Relaxed structures: Pnma Mg2SiO4(100) on P42/mnm TiO2(100)

1 cell of Mg2SiO4(100) on 2 of TiO2(100), with [001] along [010]; the film is strained by −0.4% and −3.2% in the plane and +1.5% along its normal. The learned potential PET-MAD placed the film on the substrate, for up to three pairs of terminations. DFT then relaxed up to 6 Å on each side of the interface, with the rest of the substrate held and the rest of the film rigid, and the same atoms of each slab alone.

The interface (16 Mg, 64 O, 8 Si and 16 Ti atoms), relaxed in r2SCAN+rVV10:
104
Lattice="0 4.5875 0 -5.9148 0 0 0 0 51.2" pbc="T T F"
O -2.959 1.715 6.55
O -0.002 1.715 6.55
Ti -4.44 2.211 7.525
Ti -1.482 2.211 7.525
O -5.912 3.413 8.307
O -2.955 3.413 8.307
O -4.435 1.005 8.893
O -1.478 1.005 8.893
Ti -2.967 4.555 9.767
Ti -0.01 4.555 9.767
O -4.437 3.74 10.662
O -1.479 3.74 10.662
O -2.957 1.45 11.175
O 0.001 1.45 11.175
Ti -4.436 2.294 12.08
Ti -1.479 2.294 12.08
O -2.957 3.192 12.978
O 0 3.192 12.978
O -4.436 0.898 13.476
O -1.479 0.898 13.476
Ti -2.957 0 14.374
Ti 0 0 14.374
O -4.436 3.689 15.272
O -1.479 3.689 15.272
O -2.957 1.396 15.77
O 0 1.396 15.77
Ti -4.436 2.294 16.668
Ti -1.479 2.294 16.668
O -2.957 3.192 17.566
O 0 3.192 17.566
O -4.436 0.898 18.063
O -1.479 0.898 18.063
Ti -2.957 0 18.961
Ti 0 0 18.961
O -4.436 3.678 19.819
O -1.479 3.683 19.818
O -2.949 1.38 20.425
O -0.009 1.38 20.424
Ti -4.437 2.287 21.232
Ti -1.48 2.321 21.32
O -2.943 3.355 22.025
O -0.013 3.354 22.025
O -4.436 1.103 22.763
O -1.479 1.238 22.953
Ti -5.853 4.528 23.526
Ti -3.016 4.529 23.526
O -4.435 3.583 24.128
O -1.478 3.737 24.282
Mg -1.478 2.012 25.112
O -5.762 0.974 25.437
O -3.108 0.974 25.438
Si -4.435 1.56 26.215
O -4.435 3.104 26.559
O -1.478 2.873 26.869
Mg -5.894 4.133 27.352
Mg -2.976 4.134 27.35
O -4.435 0.844 27.724
O -1.478 0.591 28.285
Si -1.479 2.19 28.364
O -2.773 2.88 29.067
O -0.183 2.877 29.067
Mg -4.435 1.869 29.594
Mg -1.472 4.175 30.203
O -5.719 0.578 30.795
O -3.13 0.595 30.8
O -4.441 2.882 31.526
Si -4.424 4.479 31.507
O -1.483 3.138 31.933
Mg -5.907 1.847 32.479
Mg -2.949 1.846 32.475
O -4.418 0.556 33.021
O -1.461 0.812 33.428
Si -1.478 3.803 33.447
O -2.77 3.098 34.156
O -0.182 3.117 34.157
Mg -4.427 4.102 34.771
Mg -1.469 1.809 35.316
O -5.728 0.807 35.933
O -3.139 0.824 35.931
Si -4.435 1.51 36.641
O -4.42 3.108 36.66
O -1.463 2.851 37.066
Mg -5.908 4.141 37.613
Mg -2.951 4.143 37.61
O -4.441 0.846 38.155
O -1.485 0.59 38.563
Si -1.47 2.187 38.58
O -2.765 2.873 39.292
O -0.176 2.89 39.287
Mg -4.432 1.892 39.898
Mg -1.478 4.154 40.484
O -5.732 0.59 41.034
O -3.139 0.588 41.035
Si -4.436 4.486 41.724
O -4.436 2.892 41.815
O -1.477 3.105 42.252
Mg -2.914 1.821 42.754
Mg -0.041 1.821 42.757
O -4.437 0.607 43.234
O -1.479 0.755 43.645
Si -1.479 3.762 43.796
O -2.817 3.121 44.461
O -0.144 3.12 44.464
Mg -4.438 3.989 44.688

The strained slab of Pnma Mg2SiO4(100) alone (16 Mg, 32 O and 8 Si atoms), relaxed in r2SCAN+rVV10:
56
Lattice="0 4.5875 0 -5.9148 0 0 0 0 33.6" pbc="T T F"
Mg -1.473 1.724 7.173
O -5.765 0.857 7.364
O -3.096 0.858 7.364
Si -4.431 1.502 8.036
O -4.431 3.084 8.186
O -1.474 2.945 8.604
Mg -5.864 4.152 9.081
Mg -2.997 4.152 9.081
O -4.43 0.847 9.58
O -1.473 0.639 10.02
Si -1.474 2.234 10.117
O -2.772 2.925 10.803
O -0.175 2.922 10.802
Mg -4.43 1.899 11.36
Mg -1.468 4.224 11.95
O -5.715 0.618 12.551
O -3.126 0.635 12.556
O -4.437 2.921 13.282
Si -4.42 4.518 13.263
O -1.479 3.178 13.689
Mg -5.902 1.886 14.235
Mg -2.945 1.885 14.231
O -4.414 0.595 14.777
O -1.456 0.852 15.184
Si -1.474 3.842 15.203
O -2.766 3.137 15.912
O -0.178 3.156 15.913
Mg -4.423 4.141 16.527
Mg -1.465 1.849 17.072
O -5.724 0.847 17.689
O -3.135 0.863 17.688
Si -4.431 1.55 18.398
O -4.416 3.147 18.416
O -1.459 2.89 18.822
Mg -5.904 4.181 19.369
Mg -2.947 4.183 19.366
O -4.437 0.885 19.911
O -1.481 0.629 20.319
Si -1.466 2.226 20.336
O -2.76 2.913 21.048
O -0.172 2.93 21.043
Mg -4.428 1.931 21.654
Mg -1.474 4.194 22.24
O -5.728 0.629 22.79
O -3.134 0.628 22.791
Si -4.432 4.525 23.48
O -4.432 2.931 23.571
O -1.473 3.144 24.008
Mg -2.91 1.86 24.51
Mg -0.037 1.861 24.513
O -4.433 0.647 24.99
O -1.474 0.795 25.401
Si -1.475 3.802 25.552
O -2.813 3.16 26.216
O -0.14 3.159 26.22
Mg -4.434 4.029 26.444
